Relaxed structures from a DFT study of an N vacancy near the interface of Si3N4 on the polar faces of Al0.25Ga0.75N

They can include metastable forms and reference structures, such as a clean host or a free molecule. Learned potentials proposed many of the starting structures, and made any amorphous part.

A periodic cell (Al20Ga55H21N145Si50, net moment 1 μB), relaxed in r2SCAN:
291
Lattice="11.4786 0 0 -0.4415 11.4701 0 -0.3003 -0.2072 23.7841" pbc="T T T"
N 10.237 1.193 0.503
N 0.04 6.559 0.593
N 9.181 4.382 0.712
N 7.042 1.974 0.784
N 3.863 2.652 0.807
N 6.072 4.979 0.754
N 10.592 9.643 0.829
N 0.775 3.479 0.867
N 3.113 5.77 0.932
N 8.315 7.333 0.9
N 5.262 8.013 0.912
N 2.141 8.872 0.852
N 7.521 10.391 0.904
N 4.382 11.136 0.91
N 1.663 0.39 0.985
Ga 8.773 2.484 1.275
Ga 10.152 7.826 1.341
Al 9.285 10.937 1.304
Ga 6.612 0.26 1.421
Al 0.436 1.646 1.392
Ga 5.706 3.14 1.402
Ga 2.615 4.057 1.44
Ga 10.968 4.825 1.433
Ga 7.821 5.538 1.446
Al 4.769 6.257 1.436
Ga 1.816 7.028 1.365
Al 0.866 10.154 1.414
Ga 3.389 0.857 1.482
Ga 6.995 8.625 1.489
Ga 3.926 9.334 1.454
N 9.24 10.921 3.22
N 0.368 1.735 3.294
N 8.805 2.502 3.27
N 10.972 4.819 3.333
N 10.104 7.819 3.291
N 0.868 10.053 3.329
N 6.573 0.193 3.375
N 3.5 0.944 3.419
N 5.672 3.296 3.354
N 2.591 4.033 3.392
N 7.824 5.527 3.363
N 4.832 6.308 3.362
N 1.745 7.09 3.365
N 6.963 8.604 3.409
N 3.909 9.308 3.412
Ga 1.694 0.42 3.922
Ga 10.105 1.222 3.945
Ga 7.012 1.996 3.938
Al 3.05 5.81 3.909
Ga 10.555 9.629 3.918
Ga 3.913 2.739 3.995
Ga 0.821 3.499 3.969
Ga 9.205 4.274 3.959
Al 6.087 5.037 3.967
Ga -0.024 6.592 3.982
Ga 8.328 7.329 3.959
Al 5.225 8.069 3.981
Al 2.156 8.839 3.979
Ga 7.475 10.412 3.962
Ga 4.372 11.124 4.008
N 2.997 5.832 5.836
N 1.692 0.451 5.892
N 10.093 1.219 5.895
N 6.988 1.953 5.907
N 3.897 2.748 5.934
N 0.775 3.539 5.919
N 9.246 4.294 5.905
N 6.105 5.031 5.852
N -0.037 6.549 5.931
N 8.328 7.348 5.895
N 5.199 8.119 5.869
N 2.166 8.841 5.884
N 10.529 9.641 5.869
N 7.425 10.443 5.914
N 4.379 11.123 5.969
Al 6.55 0.205 6.519
Ga 3.459 0.953 6.541
Ga 0.382 1.732 6.544
Ga 8.759 2.493 6.512
Ga 5.669 3.253 6.533
Ga 2.568 4.045 6.516
Al 10.978 4.795 6.513
Ga 7.867 5.553 6.492
Ga 4.772 6.314 6.494
Al 1.716 7.084 6.467
Ga 10.103 7.862 6.511
Ga 6.977 8.634 6.489
Al 3.899 9.361 6.491
Ga 0.827 10.133 6.524
Ga 9.208 10.907 6.533
N 6.532 0.218 8.426
N 10.973 4.79 8.409
N 7.812 5.557 8.429
N 1.704 7.086 8.353
N 6.94 8.626 8.434
N 3.919 9.334 8.383
N 3.417 1.003 8.504
N 0.401 1.709 8.511
N 8.746 2.506 8.456
N 5.623 3.286 8.492
N 2.598 4.006 8.476
N 4.816 6.317 8.456
N 10.081 7.906 8.452
N 0.828 10.191 8.493
N 9.197 10.917 8.484
Ga 9.182 4.317 9.025
Al 6.093 5.039 9.041
Ga -0.065 6.604 9.003
Ga 8.297 7.36 9.016
Al 5.215 8.094 8.996
Ga 2.143 8.853 9.049
Ga 4.303 11.14 9.043
Al 1.704 0.461 9.122
Ga 10.078 1.237 9.093
Ga 6.971 1.999 9.086
Al 3.886 2.757 9.087
Ga 0.825 3.523 9.118
Ga 3.008 5.818 9.06
Ga 7.414 10.407 9.072
Ga 10.54 9.683 9.153
N 6.101 5.02 10.94
N -0.073 6.653 10.925
N 8.307 7.388 10.932
N 5.198 8.105 10.876
N 1.662 0.477 11.027
N 10.051 1.302 11.042
N 3.881 2.777 10.99
N 9.164 4.327 10.953
N 2.939 5.86 11.005
N 2.158 8.805 10.998
N 7.409 10.419 11.042
N 4.254 11.069 10.99
N 7.023 1.994 11.064
N 0.791 3.514 11.122
N 10.522 9.746 11.165
Ga 10.936 4.882 11.523
Ga 4.757 6.31 11.524
Al 3.898 9.282 11.527
Ga 6.45 0.178 11.59
Al 0.34 1.717 11.626
Al 8.774 2.589 11.57
Ga 5.647 3.247 11.601
Ga 7.83 5.63 11.596
Al 1.621 7.084 11.602
Ga 10.052 7.911 11.618
Ga 6.951 8.608 11.567
Ga 3.441 0.974 11.685
Ga 2.581 4.08 11.747
Ga 0.908 10.136 11.741
Ga 9.121 11.024 11.71
H 0.24 1.507 13.205
H 3.626 1.124 13.253
N 6.136 0.078 13.443
N 8.973 2.952 13.376
N 4.979 6.195 13.421
N 10.75 5.247 13.453
N 8.022 5.772 13.53
N 1.31 7.203 13.464
N 9.903 7.851 13.53
N 6.926 8.337 13.472
N 4.023 8.758 13.457
N 2.925 4.359 13.618
N 1.544 9.916 13.581
N 5.583 3.211 13.732
N 9.052 -0.017 13.827
H 4.197 9.7 13.846
H 6.551 3.515 13.902
H -0.049 4.586 13.87
Si 9.129 4.579 13.945
Si -0.271 6.89 14.113
Si 8.304 7.433 14.052
Si 5.418 7.703 14.053
Si 2.32 8.416 14.126
Si 4.519 4.753 14.168
H 0.46 2.686 14.278
H 9.343 10.916 14.316
Si 5.711 1.446 14.444
Si 6.982 11.204 14.526
Si 8.913 1.727 14.555
N 0.549 3.448 14.962
Si 1.12 10.714 14.973
Si 2.151 3.988 15.082
N 7.335 1.431 15.164
N 1.526 0.914 15.333
N 9.208 4.287 15.61
N 4.718 0.668 15.748
N 10.168 1.806 15.75
N 3.373 2.86 15.669
N -0.487 10.522 15.652
N 5.528 7.781 15.778
N 8.315 7.855 15.784
N 2.662 8.167 15.818
N 4.66 4.989 15.89
N -0.42 6.848 15.882
N 6.605 10.281 15.901
Si 10.651 3.456 16.024
Si 3.041 1.29 16.052
Si -0.056 0.744 16.164
H 9.026 5.054 16.247
N 1.921 5.308 16.246
Si 6.895 8.638 16.412
Si 2.423 9.726 16.607
H 6.644 2.371 16.709
Si 4.593 3.49 16.717
Si 9.722 7.604 16.736
Si 4.154 8.034 16.755
Si 5.206 10.991 16.757
Si 3.403 5.444 17.049
Si 0.5 5.835 17.034
N 4.083 9.75 17.134
Si -0.294 10.173 17.325
N 5.938 2.717 17.375
N 11.081 4.224 17.474
N 2.594 1.382 17.692
N 10.087 8.98 17.734
H 6.807 6.129 17.791
N 11.201 0.307 17.875
N 9.411 6.435 17.945
N 1.318 9.944 17.886
N 3.577 4.016 18.041
N 3.925 6.763 17.954
H 2.101 0.602 18.096
N 6.524 0.221 18.207
N 6.794 8.858 18.161
H 8.901 2.111 18.316
N 0.662 6.824 18.514
Si 7.947 6.08 18.723
Si 5.954 1.747 18.801
Si 2.838 2.665 18.756
Si 10.072 3.883 18.926
N 9.639 2.202 19.016
Si 6.999 10.409 18.951
Si 10.631 6.447 19.214
N 8.407 4.516 19.264
Si 10.348 0.668 19.355
Si 9.936 9.202 19.416
N 4.248 1.958 19.648
Si 1.482 10.094 19.607
N 8.775 10.661 19.579
Si 4.232 6.142 19.651
Si 6.374 8.173 19.834
N 1.598 2.955 19.921
N 11.028 4.904 19.933
N 4.046 10.546 19.913
N 5.423 4.804 20.009
Si 1.586 7.171 20.07
N 9.964 7.682 20.142
N 2.293 8.678 20.108
N -0.18 9.956 20.064
N 6.579 2.516 20.198
N 2.556 5.739 20.202
N 7.504 6.931 20.202
N 2.132 0.237 20.293
Si 7.152 4.13 20.336
N 4.818 7.67 20.254
Si 1.22 4.562 20.516
N 6.622 9.756 20.498
Si 3.828 0.404 20.552
Si 4.998 3.221 20.608
Si 3.853 9.094 20.763
Si 1.184 1.498 20.928
H -0.37 10.48 20.91
N 11.009 0.952 21.019
Si 8.824 7.34 21.341
Si 8.037 10.198 21.332
N 0.641 7.255 21.591
H 0.25 8.191 21.586
N 8.513 0.323 22.009
N 7.331 4.326 22.075
N 8.658 8.854 22.105
N 4.05 0.781 22.224
N 4.504 3.478 22.211
N 0.802 4.748 22.215
N 9.548 5.965 22.249
Si 9.879 1.3 22.435
N 1.666 2.177 22.438
N 10.126 3.04 22.42
H 5.324 6.03 22.362
N 3.892 9.304 22.433
H 7.657 0.579 22.512
Si -0.178 6.133 22.594
Si 8.946 4.369 22.735
Si 5.713 4.68 22.794
Si 3.426 2.244 22.882
Si 0.403 3.285 22.934
Si 4.343 10.819 22.949
H 2.001 8.684 23.62
H 10.206 9.389 23.589
H 7.974 7.195 23.67
H 4.856 7.957 23.678
H 7.097 10.122 23.678

A periodic cell (Al20Ga55H21N145Si50, net moment 1 μB), relaxed in r2SCAN:
291
Lattice="11.4786 0 0 -0.4415 11.4701 0 -0.3003 -0.2072 23.7841" pbc="T T T"
N 0.022 6.54 0.591
N 10.11 1.21 0.705
N 9.146 4.373 0.718
N 6.983 1.96 0.778
N 3.836 2.652 0.791
N 6.046 4.977 0.758
N 0.755 3.446 0.852
N 3.084 5.764 0.939
N 8.282 7.332 0.895
N 5.22 8.006 0.925
N 2.1 8.862 0.871
N 10.537 9.653 0.856
N 7.452 10.383 0.891
N 4.319 11.122 0.903
N 1.635 0.38 0.987
Ga 8.725 2.461 1.306
Ga 10.126 7.817 1.332
Ga 6.576 0.262 1.436
Al 0.365 1.626 1.386
Ga 5.67 3.141 1.403
Ga 2.564 4.049 1.425
Ga 10.942 4.79 1.417
Ga 7.802 5.531 1.449
Al 4.739 6.239 1.446
Ga 1.775 7.006 1.383
Al 0.815 10.151 1.431
Al 9.22 10.95 1.36
Ga 3.324 0.903 1.521
Ga 6.962 8.612 1.495
Ga 3.882 9.294 1.504
N 0.343 1.72 3.308
N 8.748 2.503 3.308
N 10.944 4.801 3.326
N 10.077 7.805 3.289
N 0.835 10.047 3.343
N 9.189 10.896 3.266
N 6.529 0.18 3.374
N 3.469 0.942 3.436
N 5.638 3.292 3.357
N 2.56 4.025 3.386
N 7.794 5.525 3.368
N 4.802 6.3 3.369
N 1.716 7.081 3.377
N 6.928 8.595 3.413
N 3.875 9.301 3.432
Ga 1.655 0.415 3.942
Ga 10.067 1.218 3.943
Al 3.021 5.798 3.913
Ga 10.519 9.614 3.931
Ga 6.973 1.992 3.955
Ga 3.882 2.745 4.006
Ga 0.791 3.485 3.969
Ga 9.175 4.269 3.967
Al 6.062 5.031 3.972
Ga -0.057 6.573 3.981
Ga 8.302 7.322 3.961
Al 5.199 8.055 3.995
Al 2.116 8.829 3.995
Ga 7.434 10.399 3.984
Ga 4.337 11.12 4.029
N 2.976 5.823 5.839
N 1.67 0.444 5.906
N 10.069 1.213 5.9
N 6.958 1.943 5.92
N 3.874 2.743 5.941
N 0.754 3.533 5.923
N 9.225 4.292 5.914
N 6.084 5.025 5.856
N -0.059 6.541 5.932
N 8.306 7.345 5.897
N 5.176 8.113 5.878
N 2.143 8.834 5.895
N 10.508 9.632 5.881
N 7.394 10.437 5.929
N 4.353 11.117 5.979
Al 6.525 0.199 6.535
Ga 0.357 1.728 6.548
Ga 8.737 2.489 6.512
Ga 5.646 3.249 6.542
Ga 2.544 4.039 6.523
Al 10.958 4.788 6.518
Ga 7.847 5.549 6.495
Ga 4.751 6.306 6.5
Al 1.694 7.075 6.47
Ga 10.082 7.854 6.516
Ga 6.956 8.626 6.499
Al 3.876 9.353 6.502
Ga 0.804 10.126 6.535
Ga 9.186 10.902 6.535
Ga 3.435 0.95 6.552
N 6.516 0.214 8.437
N 10.962 4.785 8.413
N 7.798 5.555 8.432
N 1.691 7.08 8.355
N 6.928 8.622 8.44
N 3.907 9.331 8.389
N 3.404 1 8.512
N 0.388 1.705 8.515
N 8.732 2.503 8.457
N 5.608 3.284 8.498
N 2.585 4.002 8.481
N 4.803 6.313 8.459
N 10.069 7.9 8.456
N 0.816 10.186 8.501
N 9.184 10.912 8.486
Ga 9.17 4.315 9.024
Al 6.082 5.036 9.045
Ga -0.076 6.6 9.006
Ga 8.286 7.355 9.021
Al 5.204 8.091 8.999
Al 1.691 0.458 9.127
Ga 10.064 1.234 9.094
Ga 6.959 1.996 9.089
Al 3.873 2.754 9.093
Ga 0.813 3.519 9.122
Ga 2.997 5.814 9.063
Ga 2.132 8.847 9.051
Ga 7.403 10.404 9.076
Ga 4.289 11.137 9.053
Ga 10.527 9.679 9.156
N 6.099 5.019 10.942
N -0.073 6.653 10.927
N 8.305 7.386 10.935
N 5.198 8.105 10.877
N 1.657 0.476 11.032
N 10.047 1.301 11.041
N 3.877 2.775 10.993
N 9.161 4.329 10.95
N 2.939 5.859 11.006
N 2.158 8.8 10.996
N 7.408 10.418 11.042
N 4.25 11.068 10.998
N 7.019 1.993 11.064
N 0.789 3.513 11.126
N 10.52 9.745 11.166
Ga 10.934 4.881 11.521
Ga 4.756 6.312 11.524
Al 3.898 9.281 11.53
Ga 6.45 0.177 11.59
Al 0.334 1.716 11.627
Al 8.771 2.591 11.564
Ga 5.644 3.245 11.601
Ga 7.828 5.63 11.6
Al 1.622 7.083 11.601
Ga 10.052 7.909 11.618
Ga 6.951 8.608 11.568
Ga 3.437 0.972 11.692
Ga 2.583 4.08 11.748
Ga 0.908 10.132 11.737
Ga 9.119 11.023 11.712
H 0.232 1.51 13.207
H 3.63 1.122 13.258
N 6.153 0.079 13.444
N 8.977 2.959 13.365
N 4.996 6.205 13.417
N 10.759 5.249 13.451
N 8.031 5.776 13.533
N 1.324 7.202 13.464
N 9.915 7.851 13.529
N 6.943 8.345 13.473
N 4.042 8.759 13.457
N 2.95 4.367 13.613
N 1.576 9.913 13.564
N 5.605 3.214 13.726
N 9.069 -0.019 13.815
H 4.21 9.702 13.843
H 6.575 3.516 13.885
H -0.036 4.589 13.862
Si 9.138 4.581 13.943
Si -0.257 6.892 14.11
Si 8.317 7.437 14.053
Si 5.438 7.71 14.055
Si 2.34 8.412 14.122
Si 4.544 4.761 14.16
H 0.491 2.698 14.266
H 9.364 10.916 14.301
Si 5.738 1.451 14.442
Si 8.934 1.729 14.538
Si 7.001 11.203 14.522
N 0.581 3.458 14.954
Si 1.158 10.717 14.952
Si 2.182 3.998 15.079
N 7.362 1.432 15.158
N 1.565 0.919 15.308
N 9.225 4.284 15.607
N -0.453 10.519 15.609
N 4.75 0.679 15.749
N 10.201 1.814 15.713
N 3.41 2.87 15.661
N 5.551 7.792 15.781
N 8.333 7.859 15.783
N 2.687 8.172 15.816
N 4.694 5.003 15.878
N -0.394 6.854 15.877
N 6.63 10.287 15.903
Si 3.074 1.298 16.037
Si 10.678 3.463 16.01
Si -0.027 0.743 16.115
H 9.05 5.055 16.241
N 1.955 5.315 16.246
Si 6.918 8.647 16.42
Si 2.447 9.733 16.599
H 6.688 2.381 16.689
Si 4.639 3.503 16.7
Si 9.745 7.607 16.729
Si 4.178 8.046 16.755
Si 5.236 11.002 16.762
Si 3.441 5.454 17.041
Si 0.529 5.841 17.029
N 4.104 9.763 17.134
Si -0.28 10.177 17.289
N 5.99 2.736 17.359
N -0.373 4.244 17.455
N 2.628 1.39 17.675
N 10.107 8.987 17.717
N 11.224 0.314 17.812
H 6.829 6.154 17.793
N 9.435 6.44 17.936
N 1.328 9.939 17.867
N 3.632 4.027 18.027
N 3.953 6.773 17.953
H 2.112 0.623 18.075
H 8.934 2.156 18.117
N 6.568 0.239 18.203
N 6.82 8.879 18.172
N 0.69 6.831 18.512
Si 2.886 2.68 18.728
Si 7.971 6.103 18.723
Si 6.018 1.773 18.787
N 9.61 2.228 18.878
Si 10.079 3.9 18.899
Si 7.044 10.432 18.962
Si 10.657 6.448 19.207
Si 10.358 0.734 19.261
N 8.427 4.547 19.275
Si 9.96 9.215 19.403
N 8.813 10.685 19.546
N 4.295 1.962 19.631
Si 4.256 6.154 19.649
Si 1.461 10.087 19.588
Si 6.419 8.2 19.843
N 1.66 2.978 19.88
N -0.426 4.899 19.916
N 4.162 10.556 19.91
N 5.44 4.823 20.009
Si 1.609 7.176 20.072
N 9.991 7.686 20.127
N 2.318 8.697 20.095
N -0.166 9.948 20.087
N 6.614 2.543 20.195
N 2.585 5.752 20.208
N 7.53 6.947 20.206
N 4.854 7.689 20.248
N 2.197 0.221 20.254
Si 7.172 4.163 20.344
Si 3.887 0.404 20.487
Si 1.245 4.556 20.519
N 6.688 9.778 20.522
Si 5.028 3.235 20.594
Si 3.89 9.103 20.699
N 11.067 1.035 20.827
Si 1.23 1.51 20.843
H -0.382 10.647 20.794
Si 8.862 7.338 21.339
Si 8.13 10.211 21.332
N 0.662 7.234 21.594
H 0.239 8.159 21.588
N 8.675 0.297 22.056
N 7.31 4.365 22.081
N 8.708 8.847 22.108
N 4.077 0.774 22.206
N 4.524 3.463 22.199
N 0.799 4.689 22.213
N 9.558 5.957 22.244
N 1.72 2.167 22.371
N 10.074 3.052 22.403
H 5.27 6.03 22.375
N 3.927 9.292 22.398
Si 10.076 1.281 22.497
H 7.853 0.6 22.58
Si -0.167 6.09 22.584
Si 8.929 4.362 22.735
Si 5.701 4.689 22.796
Si 3.414 2.269 22.859
Si 0.359 3.187 22.904
Si 3.881 10.784 23.002
H 1.919 8.632 23.637
H 10.142 9.413 23.613
H 7.945 7.186 23.665
H 4.824 7.933 23.692
H 7.135 10.078 23.661

A periodic cell (Al20Ga55H21N145Si50, net moment 1 μB), relaxed in r2SCAN:
291
Lattice="11.4786 0 0 -0.4415 11.4701 0 -0.3003 -0.2072 23.7841" pbc="T T T"
H 7.278 10.401 0.065
N 10.229 1.208 0.479
N 0.068 6.637 0.508
N 9.196 4.429 0.686
N 6.086 5.018 0.743
N 7.04 1.997 0.787
N 3.865 2.703 0.831
N 0.77 3.533 0.849
N 10.604 9.701 0.836
N 3.122 5.811 0.933
N 8.33 7.389 0.918
N 5.272 8.061 0.942
N 1.684 0.434 0.999
N 2.159 8.924 0.968
N 7.516 10.447 1.043
N 4.431 11.171 0.96
Ga 8.782 2.524 1.264
Ga 1.851 7.135 1.326
Ga 10.183 7.878 1.323
Al 9.301 10.975 1.337
Al 0.443 1.685 1.375
Ga 5.717 3.185 1.412
Ga 10.988 4.907 1.399
Ga 7.843 5.592 1.432
Al 0.925 10.167 1.423
Ga 6.62 0.322 1.536
Ga 3.394 0.903 1.523
Ga 2.607 4.115 1.453
Al 4.772 6.291 1.452
Ga 3.871 9.342 1.524
Ga 7.008 8.653 1.557
N 0.372 1.779 3.287
N 8.814 2.536 3.266
N 10.982 4.865 3.31
N 10.127 7.858 3.288
N 9.252 10.957 3.252
N 3.513 0.978 3.449
N 5.685 3.334 3.364
N 2.6 4.065 3.403
N 7.837 5.563 3.357
N 4.844 6.343 3.375
N 1.755 7.101 3.397
N 0.863 10.12 3.372
N 6.58 0.241 3.455
N 6.978 8.632 3.465
N 3.948 9.348 3.478
Ga 1.693 0.462 3.942
Ga 9.223 4.311 3.947
Al 3.054 5.844 3.925
Al 2.157 8.87 3.947
Ga 10.573 9.667 3.94
Ga 10.119 1.26 3.955
Ga 7.029 2.048 3.972
Ga 3.922 2.776 4.009
Ga 0.823 3.54 3.965
Al 6.103 5.076 3.973
Ga -0.003 6.628 3.988
Ga 8.36 7.358 3.969
Al 5.24 8.097 4.023
Ga 7.493 10.445 3.999
Ga 4.375 11.156 4.061
N 1.704 0.484 5.918
N 10.109 1.246 5.909
N 7.004 1.984 5.933
N 3.911 2.773 5.95
N 0.786 3.563 5.924
N 9.264 4.317 5.9
N 6.121 5.057 5.86
N 3.015 5.854 5.857
N -0.025 6.574 5.946
N 8.351 7.373 5.91
N 5.212 8.139 5.907
N 2.175 8.869 5.889
N 10.544 9.666 5.896
N 7.441 10.469 5.947
N 4.386 11.152 6.015
Al 6.562 0.23 6.539
Ga 8.778 2.521 6.522
Ga 5.681 3.281 6.544
Ga 2.579 4.071 6.524
Al 10.993 4.822 6.517
Ga 7.887 5.575 6.49
Ga 4.786 6.334 6.513
Al 1.732 7.117 6.469
Ga 10.125 7.888 6.529
Ga 6.993 8.654 6.505
Al 3.901 9.379 6.508
Ga 0.848 10.157 6.538
Ga 3.465 0.982 6.568
Ga 0.397 1.757 6.564
Ga 9.229 10.931 6.551
N 6.544 0.231 8.445
N 10.992 4.806 8.415
N 7.83 5.572 8.428
N 1.726 7.113 8.368
N 3.925 9.346 8.408
N 3.427 1.021 8.539
N 0.421 1.716 8.541
N 8.761 2.518 8.465
N 5.634 3.301 8.502
N 2.611 4.022 8.487
N 4.83 6.332 8.476
N 10.107 7.928 8.475
N 6.952 8.64 8.45
N 0.851 10.211 8.527
N 9.219 10.931 8.503
Ga 9.2 4.331 9.018
Al 6.11 5.052 9.039
Ga -0.038 6.621 9.011
Ga 8.318 7.376 9.009
Al 5.225 8.109 9.013
Ga 10.091 1.25 9.109
Ga 6.982 2.012 9.091
Al 3.9 2.776 9.097
Ga 0.84 3.534 9.123
Ga 3.019 5.834 9.068
Ga 2.156 8.872 9.093
Ga 7.434 10.421 9.076
Ga 4.314 11.148 9.05
Al 1.722 0.47 9.166
Ga 10.565 9.707 9.182
N 9.18 4.33 10.941
N 6.122 5.024 10.93
N -0.032 6.658 10.938
N 8.334 7.4 10.921
N 5.206 8.113 10.902
N 3.897 2.787 11.005
N 2.955 5.859 11.017
N 7.429 10.423 11.038
N 4.258 11.066 11.004
N 1.696 0.477 11.115
N 10.062 1.308 11.056
N 7.026 1.988 11.068
N 0.804 3.511 11.123
N 2.173 8.817 11.064
N 10.555 9.771 11.21
Ga 10.951 4.882 11.503
Ga 4.774 6.3 11.516
Ga 6.468 0.168 11.586
Al 0.342 1.727 11.648
Al 8.774 2.594 11.557
Ga 5.671 3.259 11.62
Ga 7.85 5.64 11.565
Al 1.656 7.083 11.649
Ga 10.087 7.919 11.596
Ga 6.974 8.616 11.552
Al 3.916 9.281 11.59
Ga 3.494 0.992 11.667
Ga 9.122 11.037 11.747
Ga 2.581 4.081 11.753
Ga 0.94 10.124 11.851
H 0.202 1.537 13.224
H 3.918 1.205 13.309
N 6.062 -0.048 13.414
N 8.907 2.964 13.36
N 10.758 5.207 13.427
N 4.979 6.151 13.412
N 6.955 8.321 13.448
N 8.037 5.789 13.486
N 1.364 7.151 13.52
N 9.961 7.827 13.494
N 4.031 8.708 13.539
N 2.905 4.306 13.629
N 5.541 3.19 13.697
N 8.965 0.009 13.801
H -0.053 4.54 13.844
N 1.568 9.833 13.784
H 6.508 3.428 13.944
Si 9.111 4.581 13.91
H 4.222 9.648 13.924
Si 8.358 7.43 13.996
Si 5.462 7.65 14.02
Si 4.507 4.706 14.148
Si -0.243 6.838 14.086
H 0.409 2.665 14.244
Si 5.482 1.325 14.343
Si 2.36 8.331 14.284
H 9.279 10.995 14.345
Si 8.777 1.734 14.522
Si 6.906 11.202 14.505
N 0.519 3.386 14.974
N 7.184 1.413 15.095
Si 2.14 3.904 15.092
Si 0.849 10.599 15.057
N 1.478 0.805 15.327
N 10.622 10.651 15.461
N 9.164 4.324 15.578
N 10.032 1.837 15.731
N 3.35 2.735 15.654
N 5.656 7.689 15.734
N 8.406 7.855 15.712
N 4.598 0.478 15.752
N -0.414 6.755 15.832
N 4.636 4.901 15.871
N 6.56 10.251 15.879
Si 10.574 3.448 15.986
N 2.77 7.975 15.97
Si -0.161 0.802 16.076
Si 2.971 1.176 16.084
H 9.023 5.117 16.188
N 1.921 5.199 16.279
Si 6.99 8.621 16.3
H 6.571 2.209 16.623
Si 4.57 3.394 16.684
Si 9.775 7.555 16.699
Si 4.332 7.902 16.732
N 1.218 9.982 16.676
Si 5.125 10.866 16.779
Si 0.452 5.708 16.981
Si 3.417 5.368 17.062
Si -0.425 10.186 17.088
N 5.915 2.61 17.323
N 4.152 9.551 17.334
N 11.037 4.163 17.439
Si 2.425 9.097 17.372
N 2.553 1.284 17.735
H 6.814 6.03 17.657
N 10.204 8.908 17.693
N -0.201 0.304 17.788
N 9.407 6.409 17.908
N 3.589 3.922 18.025
N 4.073 6.66 17.956
N 6.964 8.803 18.028
H 1.857 0.632 18.07
N 6.474 0.143 18.218
H 8.948 2.095 18.193
N 0.572 6.679 18.401
Si 7.948 5.968 18.597
Si 5.967 1.712 18.779
Si 2.807 2.61 18.751
Si 7.186 10.41 18.785
N 9.642 2.168 18.939
Si 10.064 3.848 18.894
N 2.028 8.732 19.042
N 8.389 4.438 19.193
Si 10.57 6.459 19.221
Si 10.344 0.637 19.253
N 8.831 10.689 19.282
Si 9.989 9.276 19.366
Si 6.498 8.055 19.558
N 4.241 1.935 19.665
Si 4.258 6.183 19.673
Si 1.574 7.225 19.73
N 1.576 2.998 19.9
N 10.982 4.894 19.91
N 5.418 4.822 20.01
N 2.557 5.817 20.082
N 7.505 6.807 20.068
N 9.879 7.76 20.117
N -0.118 9.995 20.066
N 6.56 2.523 20.173
N 4.916 7.763 20.221
N 6.566 9.696 20.235
Si 1.691 10.019 20.245
N 3.704 10.427 20.224
Si 7.154 4.135 20.315
N 2.11 0.338 20.358
Si 1.202 4.621 20.465
Si 4.988 3.24 20.588
Si 3.769 0.512 20.654
Si 4.887 9.431 20.813
H -0.431 10.643 20.789
Si 1.123 1.569 20.935
N 10.954 0.962 20.976
N 0.681 7.319 21.323
Si 8.723 7.334 21.302
H 0.218 8.226 21.329
Si 7.28 10.045 21.828
N 7.343 4.35 22.048
N 8.359 0.234 22.064
N 4.499 3.516 22.197
N 0.808 4.803 22.168
N 9.57 6.003 22.178
N 8.218 8.695 22.152
N 4.119 0.849 22.295
H 5.343 6.061 22.347
Si 9.812 1.25 22.395
N 1.658 2.237 22.436
N 10.109 3.034 22.391
N 5.516 10.014 22.366
H 7.579 0.762 22.479
Si -0.13 6.229 22.486
Si 8.971 4.403 22.706
H 3.046 9.811 22.732
Si 5.727 4.709 22.784
Si 3.415 2.313 22.914
Si 0.385 3.341 22.916
Si 4.105 10.797 23.038
H 10.307 9.486 23.597
H 7.967 7.347 23.692
H 4.981 7.928 23.708
